Relaxed structures from a DFT study of the reaction Si-O + HF → Si-F + H-O of one molecule with one Si-O bond in amorphous SiO2 with one OH group to six Si (modelled as Si36O75H6)

They can include metastable forms, forms that only their symmetry keeps from distorting, and reference structures, such as a clean host or a free molecule. Many lattices were held, and may come from another functional. Learned potentials proposed many of the starting structures, and made any amorphous part.

A cell of the film with the gas or its products, at a minimum along the reaction's path (1 F, 7 H, 75 O and 36 Si atoms), relaxed in r2SCAN+rVV10:
119
Lattice="11.6697 0.0801 -0.1627 0.0801 11.7104 -0.3259 -0.1618 -0.3244 12.2447" pbc="T T T"
O 9.532 11.679 -0.423
H 10.834 6.881 -0.263
O 0.465 5.015 -0.075
O 1.967 2.837 -0.017
O 8.021 6.833 -0.04
O 1.5 8.758 0.085
Si 1.714 1.277 0.289
Si 1.931 4.421 0.289
O 0.142 1.008 0.351
O 9.611 2.545 0.39
Si 5.373 2.628 0.554
Si 10.301 1.088 0.719
O 6.974 2.704 0.723
O 4.887 1.094 0.8
Si 8.342 6.998 1.526
O 2.427 0.849 1.689
O 4.673 3.542 1.669
Si 1.301 8.758 1.697
O 9.777 6.261 1.819
O 4.366 10.685 1.844
O 2.264 4.661 1.852
Si 3.984 0.539 2.043
O 0.567 7.354 2.032
O 8.528 8.51 2.123
O 0.381 10.026 2.081
O 10.33 0.874 2.32
O 7.076 6.34 2.333
O 5.31 8.331 2.47
O 2.7 8.79 2.518
Si 3.7 4.479 2.557
O 4.428 5.893 2.69
Si 11.057 6.765 2.718
Si 4.159 9.409 2.81
H 0.531 10.552 2.881
Si 5.68 6.844 2.995
O 4.368 1.266 3.423
O 0.063 5.403 3.592
Si 9.125 8.77 3.626
Si 10.866 1.311 3.775
O 11.36 2.852 3.76
O 10.478 7.876 3.769
O 9.38 10.329 3.937
O 3.448 3.73 3.958
O 0.477 0.31 4.409
Si 11.128 4.335 4.369
O 4.314 9.867 4.365
O 9.54 4.639 4.47
Si 3.866 2.295 4.56
O 5.831 6.861 4.604
O 8.065 8.261 4.726
O 7.202 0.205 4.751
H 7.76 2.651 4.784
O 9.665 1.102 4.852
Si 8.785 11.527 4.863
O 2.601 1.649 5.311
H 6.455 0.213 5.365
O 7.518 3.338 5.417
Si 7.082 7.288 5.536
O 5.116 2.499 5.554
Si 1.501 0.533 5.673
Si 8.546 4.535 5.749
O 2.297 10.833 5.717
Si 3.84 10.305 5.845
O 0.092 4.355 6.02
O 7.835 5.951 6.002
O 8.836 11.145 6.44
O 4.65 -0.145 6.728
O 6.525 8.117 6.79
O 0.65 1.112 6.898
O 4.054 9.103 6.905
Si 5.242 3.226 6.983
O 3.986 4.247 7.005
O 9.44 4.24 7.076
Si 11.023 4.487 7.309
F 6.451 4.159 7.463
Si 5.18 8.196 7.676
O 11.025 10.343 7.652
Si 9.736 11.321 7.771
O 4.577 6.721 7.857
O 0.85 8.084 7.935
O 5.317 2.04 8.066
Si 3.728 5.392 8.122
O 2.168 5.744 8.115
O 11.258 5.888 8.063
Si 4.762 0.541 8.217
O 10.141 1.157 8.162
Si -0.018 1.634 8.269
O -0.035 3.232 8.386
Si 0.927 6.619 8.632
Si 0.466 9.472 8.677
O 1.816 10.351 8.813
O 5.84 11.384 8.793
O 3.326 0.652 8.935
H 7.399 5.434 8.918
O 5.619 8.8 9.101
O 8.967 10.989 9.136
O 0.812 1.084 9.527
O 4.233 4.679 9.472
O 7.39 6.024 9.682
Si 2.068 0.088 9.757
Si 5.77 10.189 9.906
O 11.586 9.265 10.016
O 1.063 6.846 10.226
Si 8.342 11.437 10.555
O 7.82 1.306 10.796
O 4.461 10.243 10.833
O 7.108 10.418 10.8
Si 4.387 4.411 11.035
Si 7.224 5.438 11.17
Si 0.311 7.95 11.168
O 4.736 2.835 11.335
O 7.995 3.988 11.269
O 2.245 0.089 11.36
H 4.413 10.96 11.481
O 5.654 5.252 11.6
O 10.6 7.446 11.605
O 2.977 4.809 11.718
Si 8.023 2.5 11.89
H 11.26 4.126 11.9

A cell of the film after the reaction (1 F, 7 H, 75 O and 36 Si atoms), relaxed in r2SCAN+rVV10:
119
Lattice="11.6697 0.0801 -0.1627 0.0801 11.7104 -0.3259 -0.1618 -0.3244 12.2447" pbc="T T T"
O 9.555 11.656 -0.394
H 10.915 6.822 -0.281
O 7.92 6.866 -0.063
O 1.625 8.458 0.115
Si 1.691 1.323 0.225
Si 1.945 4.444 0.225
O 0.116 1.063 0.272
O 9.553 2.51 0.528
Si 5.325 2.604 0.554
Si 10.313 1.077 0.738
O 6.923 2.679 0.73
O 4.839 1.07 0.835
Si 8.192 7.028 1.504
O 4.603 3.534 1.649
O 2.352 0.91 1.654
Si 1.288 8.621 1.695
O 2.168 4.645 1.812
O 9.624 6.32 1.843
O 0.4 9.959 1.896
O 4.194 10.667 1.869
Si 3.883 0.537 2.051
O 0.469 7.283 2.108
O 8.333 8.549 2.097
O 10.423 0.773 2.325
O 6.944 6.331 2.302
Si 3.607 4.46 2.527
O 5.225 8.335 2.501
O 2.619 8.708 2.622
O 4.306 5.892 2.657
H 0.551 10.529 2.664
Si 10.88 6.81 2.766
Si 4.06 9.395 2.855
Si 5.559 6.828 2.988
O 4.255 1.239 3.442
O 11.379 5.515 3.58
Si 8.924 8.823 3.595
O 11.339 2.843 3.691
O 10.336 8.022 3.721
Si 10.938 1.275 3.761
O 3.357 3.719 3.929
O 9.038 10.396 3.911
O 0.574 0.318 4.394
Si 10.927 4.228 4.412
O 4.267 9.86 4.401
Si 3.835 2.318 4.578
O 9.302 4.23 4.632
O 5.719 6.795 4.601
O 7.937 8.202 4.701
O 9.787 1.063 4.888
Si 8.804 11.611 4.954
O 7.299 0.678 5.104
H 6.452 0.344 5.443
O 2.61 1.701 5.418
H 7.339 2.443 5.42
O 5.132 2.516 5.474
Si 6.969 7.233 5.524
Si 1.523 0.563 5.712
O 2.313 10.873 5.804
O 11.611 4.319 5.874
Si 3.844 10.311 5.896
O 7.272 3.267 5.978
Si 8.439 4.466 5.978
O 7.734 5.889 5.975
O 4.792 11.548 6.399
O 8.966 11.084 6.476
O 4.361 4.406 6.828
O 6.464 8.045 6.8
O 0.591 1.148 6.878
Si 5.609 3.31 6.861
O 4.048 9.095 6.948
O 9.39 4.326 7.268
Si 11.005 4.498 7.366
Si 5.169 8.206 7.749
O 2.251 5.692 7.847
O 11.126 10.332 7.752
Si 9.82 11.285 7.84
O 5.516 2.066 7.914
F 6.515 4.292 7.882
O 1.017 8.106 7.886
Si 3.824 5.345 8.028
O 11.357 5.929 7.995
O 4.581 6.761 8.109
Si 4.877 0.622 8.167
O 10.179 1.137 8.244
Si 0.004 1.649 8.291
O -0.057 3.252 8.457
Si 1.087 6.6 8.493
Si 0.637 9.467 8.69
O 1.955 10.401 8.775
O 5.934 11.464 8.774
O 3.445 0.754 8.917
H 7.396 5.488 8.888
O 5.691 8.886 9.104
O 9.007 10.956 9.178
O 4.043 4.479 9.37
O 0.921 1.121 9.487
Si 2.191 0.144 9.724
O 7.629 6.023 9.661
Si 5.81 10.281 9.893
O 1.258 6.74 10.102
O 0.174 9.102 10.201
Si 8.377 11.451 10.583
O 7.888 1.328 10.819
O 4.471 10.359 10.774
O 7.114 10.476 10.836
Si 4.376 4.338 10.926
Si 7.264 5.433 11.107
Si 0.487 7.786 11.107
H -0.021 4.498 11.22
O 2.275 0.123 11.337
O 4.726 2.781 11.315
O 5.662 5.222 11.342
O 8.021 3.995 11.352
O 10.722 7.315 11.445
H 4.428 11.05 11.45
O 3.053 4.806 11.733
Si 8.021 2.5 11.952
O 1.807 2.545 12.125
O 0.343 4.753 12.078

A cell of the film after the gas was taken out (6 H, 75 O and 36 Si atoms), relaxed in r2SCAN+rVV10:
117
Lattice="11.6697 0.0801 -0.1627 0.0801 11.7104 -0.3259 -0.1618 -0.3244 12.2447" pbc="T T T"
O 9.527 11.686 -0.395
O 7.995 6.93 -0.208
O 1.996 2.806 -0.098
Si 1.685 1.263 0.237
Si 1.959 4.398 0.151
O 1.62 8.534 0.152
O 0.112 1.027 0.339
O 9.581 2.536 0.534
Si 5.345 2.588 0.48
O 4.848 1.059 0.745
O 6.939 2.679 0.689
Si 10.29 1.081 0.773
Si 8.267 7.077 1.371
O 4.6 3.536 1.544
O 2.383 0.794 1.621
O 2.2 4.701 1.718
O 9.672 6.318 1.72
Si 1.292 8.597 1.743
O 4.28 10.63 1.847
Si 3.939 0.488 1.977
O 8.451 8.589 1.969
O 0.333 9.877 1.992
O 6.989 6.401 2.133
O 0.542 7.199 2.12
O 10.33 0.79 2.359
Si 3.639 4.491 2.429
O 4.374 5.902 2.566
O 5.263 8.349 2.636
O 2.644 8.724 2.633
Si 10.896 6.745 2.718
H 0.405 10.42 2.789
Si 5.643 6.808 2.939
Si 4.083 9.414 2.898
O 4.283 1.247 3.341
Si 9.005 8.817 3.492
O 11.255 5.449 3.597
O 10.366 7.953 3.671
Si 10.714 1.29 3.842
O 11.049 2.869 3.83
O 3.369 3.744 3.827
O 9.259 10.348 3.885
Si 3.819 2.321 4.441
O 4.2 9.956 4.428
O 0.389 0.396 4.484
Si 10.721 4.274 4.545
O 5.895 6.595 4.528
O 7.929 8.233 4.529
O 7.039 -0.009 4.897
O 9.517 1.047 4.905
O 9.125 4.389 4.892
Si 8.668 11.459 4.916
O 2.576 1.736 5.276
O 5.132 2.542 5.329
H 6.338 0.133 5.546
Si 6.988 7.345 5.459
Si 1.447 0.668 5.697
O 2.229 10.977 5.791
Si 3.76 10.431 5.909
O 11.495 4.382 5.969
Si 8.32 4.709 6.271
O 7.813 6.231 6.27
O 7.11 3.695 6.542
O 6.296 8.343 6.492
O 8.856 11.029 6.475
Si 5.558 3.3 6.675
O 4.615 -0.035 6.766
O 4.609 4.605 6.829
O 0.653 1.324 6.926
O 3.933 9.243 6.999
O 9.361 4.601 7.518
Si 10.984 4.593 7.489
Si 5.18 8.403 7.645
O 11.063 10.312 7.719
O 2.405 5.787 7.836
Si 9.756 11.271 7.794
O 5.363 2.241 7.887
O 1.051 8.146 7.856
Si 3.991 5.501 8.022
O 10.12 1.126 8.132
O 11.508 5.96 8.128
O 4.7 6.937 8.082
Si 4.749 0.783 8.191
Si -0.078 1.695 8.308
O 11.506 3.365 8.394
Si 1.233 6.67 8.513
Si 0.613 9.497 8.646
O 1.891 10.486 8.69
O 3.3 0.913 8.909
O 5.878 9.09 8.915
H 8.22 5.627 9.046
O 5.722 -0.011 9.188
O 8.983 10.98 9.171
O 4.245 4.606 9.331
O 7.391 5.792 9.516
O 0.764 1.131 9.552
Si 2.082 0.205 9.694
Si 5.782 10.397 9.848
O 1.477 6.875 10.105
O 0.201 9.137 10.178
O 4.402 10.191 10.644
O 7.952 1.4 10.777
O 7.049 10.613 10.83
Si 8.289 -0.2 10.895
Si 4.436 4.354 10.896
Si 7.262 5.424 11.081
Si 0.576 7.836 11.088
O 4.785 2.785 11.23
H -0.055 4.254 11.175
H 4.07 10.866 11.247
O 2.239 0.083 11.302
O 10.837 7.236 11.341
O 8.081 4.037 11.376
O 5.682 5.241 11.431
O 3.041 4.745 11.607
H 10.925 6.389 11.808
Si 8.059 2.531 11.949
O 0.348 4.657 11.956

A cell of the film with the gas or its products, at a minimum along the reaction's path (1 F, 7 H, 75 O and 36 Si atoms), relaxed in r2SCAN+rVV10:
119
Lattice="12.1212 -0.1404 -0.359 -0.1419 11.7578 -0.3131 -0.3611 -0.3112 11.8695" pbc="T T T"
O 7.878 1 -0.215
O 9.314 9.683 -0.22
O 0.427 0.045 0.013
Si 1.943 0.579 0.171
Si 7.608 4.286 0.201
O 10.464 1.344 0.254
O 7.938 5.814 0.576
Si 8.973 1.696 0.743
O 1.783 2.096 0.69
O 8.816 3.312 0.653
Si 2.232 3.636 0.752
O 6.275 3.725 0.9
O 2.549 11.348 0.908
O 3.529 7.608 1.151
Si 9.792 9.259 1.261
O 11.406 9.275 1.319
O 3.716 3.598 1.368
O 9.415 7.725 1.589
O 1.27 4.57 1.66
Si 8.112 6.812 1.843
Si 5.114 4.118 1.939
O 6.885 7.859 1.968
O 5.077 5.715 2.078
O 8.819 1.161 2.253
O 0.464 7.059 2.255
O 9.14 10.297 2.31
Si 2.143 10.939 2.434
Si 4.008 6.854 2.498
O 1.66 9.402 2.626
Si 0.255 8.607 2.686
Si 1.227 5.731 2.788
O 5.831 10.138 2.811
O 1.082 0.185 3.14
O 8.212 5.981 3.232
O 2.732 6.167 3.212
Si 6.178 8.612 3.209
Si 9.293 0.014 3.305
O 5.467 3.44 3.346
H 8.875 5.298 3.38
O 3.404 11.096 3.402
O 4.768 7.857 3.507
O 10.802 0.297 3.817
O 5.674 0.871 3.774
O 11.686 8.505 3.795
Si 4.967 11.128 3.761
O 0.314 2.539 4.066
O 0.435 5.163 4.072
Si 0.204 0.939 4.249
O 3.357 2.204 4.25
Si 4.981 2.25 4.3
H 7.488 0.557 4.456
O 7.16 8.616 4.482
O 8.305 0.044 4.581
H 2.904 1.762 4.983
Si 0.239 3.861 4.995
O 10.859 3.751 5.285
Si 11.225 8.637 5.326
O 5.067 10.751 5.325
O 9.615 8.844 5.458
O 0.841 0.593 5.703
O 5.509 2.459 5.809
Si 8.055 8.622 5.8
H 5.916 10.619 5.773
O 11.66 7.294 6.119
O 1.347 3.861 6.171
O 4.386 4.8 6.245
O -0.128 10.02 6.353
H 4.663 5.703 6.49
O 7.804 7.17 6.527
H 6.166 7.134 6.748
Si 0.373 11.496 6.724
Si 10.411 4.042 6.815
F 5.211 7.213 6.763
O 7.43 9.729 6.832
Si 4.777 3.397 6.906
O 8.979 4.794 6.872
O 3.372 2.665 7.353
O 11.454 0.312 7.526
O 11.56 5.01 7.454
Si 1.961 3.44 7.606
Si 8.55 6.19 7.606
Si 11.452 6.616 7.574
O 1.733 11.509 7.6
O 10.379 2.698 7.702
O 9.93 6.919 8.054
O 5.8 3.482 8.159
Si 11.547 1.739 8.283
O 0.891 2.491 8.359
Si 7.239 9.809 8.452
O 2.31 4.666 8.622
O 7.493 6.012 8.786
O 3.525 10.159 8.912
O 7.121 11.368 8.915
O 0.386 7.29 9.013
O 5.894 9.065 8.98
Si 2.101 10.886 9.039
O 8.516 9.04 9.091
H 7.446 5.241 9.377
O 0.907 9.842 9.351
Si 5.653 3.193 9.732
O 9.917 11.02 9.828
O 11.344 1.539 9.868
Si 4.696 9.655 9.907
O 5.674 1.608 10.03
Si 2.891 4.684 10.132
Si 0.39 8.508 10.082
O 10.98 8.591 10.187
Si 9.625 9.47 10.181
O 4.293 3.877 10.253
Si 6.479 0.288 10.495
O 6.956 3.885 10.462
O 2.299 0.204 10.579
O 3.127 6.203 10.596
O 5.295 10.929 10.729
Si 10.922 0.379 10.908
O 4.074 8.594 10.939
O 1.853 3.953 11.132
O 1.432 8.128 11.262
Si 2.948 7.555 11.451

A cell of the film after the reaction (1 F, 7 H, 75 O and 36 Si atoms), relaxed in r2SCAN+rVV10:
119
Lattice="12.1212 -0.1404 -0.359 -0.1419 11.7578 -0.3131 -0.3611 -0.3112 11.8695" pbc="T T T"
O 9.282 9.813 -0.197
Si 1.872 0.607 0.14
O 10.436 1.408 0.201
Si 7.513 4.25 0.304
O 7.822 5.79 0.643
Si 8.939 1.687 0.711
O 1.706 2.114 0.687
O 8.744 3.301 0.731
Si 2.149 3.655 0.751
O 2.467 11.374 0.883
O 6.199 3.689 1.03
O 3.397 7.666 1.167
Si 9.754 9.301 1.255
O 11.366 9.289 1.286
O 3.631 3.627 1.374
O 9.334 7.76 1.51
O 1.209 4.602 1.663
Si 8.017 6.888 1.81
O 6.802 7.949 1.895
Si 5 4.179 1.975
O 4.997 5.785 2.018
O 8.788 1.106 2.201
O 0.446 7.102 2.231
O 9.128 10.287 2.367
Si 2.048 11.005 2.415
Si 3.938 6.918 2.489
O 1.603 9.463 2.639
Si 0.212 8.641 2.668
O 5.655 10.255 2.654
Si 1.183 5.772 2.783
O 0.968 0.24 3.094
Si 6.09 8.761 3.101
O 2.692 6.196 3.228
Si 9.248 0.022 3.319
H 8.797 5.391 3.318
O 8.154 6.112 3.254
O 5.283 3.604 3.44
O 3.291 11.232 3.394
O 4.73 7.934 3.469
O 5.574 0.997 3.743
Si 4.869 11.241 3.678
O 11.614 8.525 3.756
O 10.736 0.349 3.869
O 0.251 2.588 4.082
O 0.371 5.22 4.058
Si 0.143 0.987 4.251
Si 4.884 2.348 4.346
O 7.118 8.924 4.318
H 7.427 0.66 4.397
O 3.264 2.271 4.362
O 8.209 0.106 4.553
H 2.834 1.737 5.046
Si 0.155 3.926 4.986
H 7.911 6.531 5.101
O 10.758 3.826 5.233
O 5.02 10.814 5.229
Si 11.135 8.721 5.277
O 9.559 9.1 5.365
Si 8.015 8.658 5.628
H 5.886 10.691 5.639
O 0.842 0.621 5.675
O 5.502 2.573 5.817
O 7.907 7.065 5.916
O 11.44 7.351 6.076
O 1.253 3.955 6.177
O -0.091 10.026 6.295
O 4.657 5.041 6.516
H 5.346 5.688 6.716
Si 0.401 11.498 6.69
Si 10.326 4.034 6.783
O 7.352 9.515 6.847
O 8.852 4.688 6.938
Si 4.85 3.5 6.969
O 3.373 2.877 7.295
O 11.422 5.068 7.415
O 11.495 0.291 7.523
Si 11.257 6.673 7.53
O 10.413 2.654 7.599
Si 1.917 3.539 7.59
O 1.764 11.506 7.565
O 9.731 6.945 8.024
Si 11.574 1.74 8.239
O 5.853 3.386 8.229
Si 8.633 5.757 8.174
F 7.125 6.243 8.247
O 0.923 2.497 8.325
Si 7.151 9.701 8.445
O 2.215 4.742 8.644
O 0.228 7.362 8.93
O 3.509 10.188 8.939
O 7.003 11.285 8.856
O 5.803 8.97 8.994
Si 2.08 10.908 9.03
O 8.428 9.025 9.167
O 0.883 9.867 9.337
O 8.999 5.025 9.565
O 11.338 1.571 9.822
Si 5.583 3.116 9.787
O 9.841 11.076 9.774
H 8.319 4.401 9.872
Si 4.649 9.624 9.934
Si 0.306 8.537 10.035
O 5.562 1.525 10.058
Si 2.825 4.684 10.142
O 4.204 3.827 10.218
O 10.917 8.663 10.18
Si 9.56 9.535 10.186
Si 6.438 0.229 10.473
O 2.248 0.244 10.557
O 6.849 3.777 10.582
O 3.111 6.177 10.656
O 5.307 10.855 10.775
Si 10.872 0.421 10.852
O 3.981 8.59 10.958
O 1.775 3.957 11.128
O 1.339 8.088 11.199
Si 2.854 7.553 11.454
O 7.517 0.694 11.572
O 0.001 -0.247 11.831

A cell of the film after the gas was taken out (6 H, 75 O and 36 Si atoms), relaxed in r2SCAN+rVV10:
117
Lattice="12.1212 -0.1404 -0.359 -0.1419 11.7578 -0.3131 -0.3611 -0.3112 11.8695" pbc="T T T"
O 7.946 0.923 -0.167
O 9.322 9.715 -0.219
O 0.417 0.036 -0.013
Si 1.933 0.557 0.178
O 10.507 1.412 0.216
Si 7.615 4.306 0.193
O 7.938 5.841 0.55
O 8.81 3.318 0.641
Si 9.018 1.71 0.746
O 1.782 2.066 0.73
Si 2.228 3.608 0.727
O 6.278 3.757 0.893
O 2.523 11.303 0.905
O 3.48 7.644 1.169
O 3.72 3.602 1.32
Si 9.788 9.289 1.265
O 11.402 9.286 1.343
O 1.283 4.585 1.607
O 9.39 7.758 1.588
Si 8.085 6.844 1.821
Si 5.1 4.151 1.906
O 6.854 7.89 1.937
O 5.046 5.747 2.035
O 0.458 7.066 2.229
O 8.911 1.21 2.271
O 9.142 10.335 2.309
Si 2.121 10.927 2.442
Si 3.982 6.874 2.496
Si 0.237 8.599 2.707
O 1.645 9.395 2.678
Si 1.217 5.733 2.75
O 5.787 10.171 2.789
O 1.051 0.174 3.118
O 8.156 6.003 3.204
O 2.717 6.162 3.21
Si 6.155 8.646 3.185
Si 9.313 0.041 3.327
O 5.436 3.49 3.321
H 8.858 5.373 3.398
O 3.377 11.133 3.407
O 4.754 7.873 3.502
O 5.644 0.914 3.774
O 11.662 8.452 3.813
Si 4.944 11.165 3.753
O 10.812 0.288 3.888
O 0.399 5.152 4.01
O 0.34 2.525 4.065
Si 0.218 0.928 4.26
O 3.341 2.257 4.252
Si 4.963 2.304 4.281
H 7.477 0.609 4.423
O 7.14 8.677 4.449
O 8.284 0.088 4.569
H 2.893 1.812 4.986
Si 0.235 3.867 4.96
O 10.86 3.725 5.251
Si 11.17 8.667 5.331
O 5.057 10.788 5.318
O 9.584 9.016 5.414
O 0.901 0.573 5.692
O 5.531 2.583 5.759
Si 8.043 8.646 5.767
H 5.909 10.642 5.756
O 1.358 3.94 6.124
O 11.455 7.314 6.171
O -0.074 9.994 6.335
O 7.943 7.159 6.386
O 4.745 4.989 6.697
Si 0.419 11.474 6.711
Si 10.395 4.012 6.776
O 8.952 4.737 6.807
O 7.382 9.703 6.837
Si 4.891 3.404 6.986
H 5.401 5.589 7.078
O 3.398 2.792 7.27
O 11.528 4.996 7.419
O 11.49 0.29 7.499
Si 8.48 6.14 7.509
Si 1.961 3.501 7.558
Si 11.338 6.589 7.614
O 1.769 11.496 7.605
O 10.39 2.666 7.66
Si 11.579 1.73 8.233
O 5.896 3.132 8.218
O 9.825 6.769 8.188
O 0.913 2.493 8.266
O 7.256 5.918 8.527
Si 7.209 9.786 8.454
O 2.269 4.695 8.617
O 3.574 10.196 8.942
O 7.06 11.339 8.948
O 0.312 7.281 9.004
O 5.88 9.009 8.986
O 8.508 9.053 9.092
Si 2.128 10.883 9.051
H 7.297 5.248 9.232
O 0.955 9.811 9.344
O 11.403 1.538 9.823
Si 5.661 3.086 9.801
O 9.895 11.059 9.813
Si 4.705 9.612 9.937
Si 2.877 4.643 10.115
Si 0.372 8.5 10.067
O 4.294 3.855 10.165
O 10.973 8.638 10.169
Si 9.614 9.507 10.175
O 5.632 1.544 10.267
O 6.947 3.873 10.461
O 2.3 0.201 10.591
Si 6.489 0.215 10.595
O 3.1 6.134 10.665
O 5.344 10.819 10.828
Si 10.936 0.404 10.875
O 4.033 8.532 10.911
O 1.849 3.852 11.079
O 1.392 8.081 11.251
Si 2.906 7.52 11.46
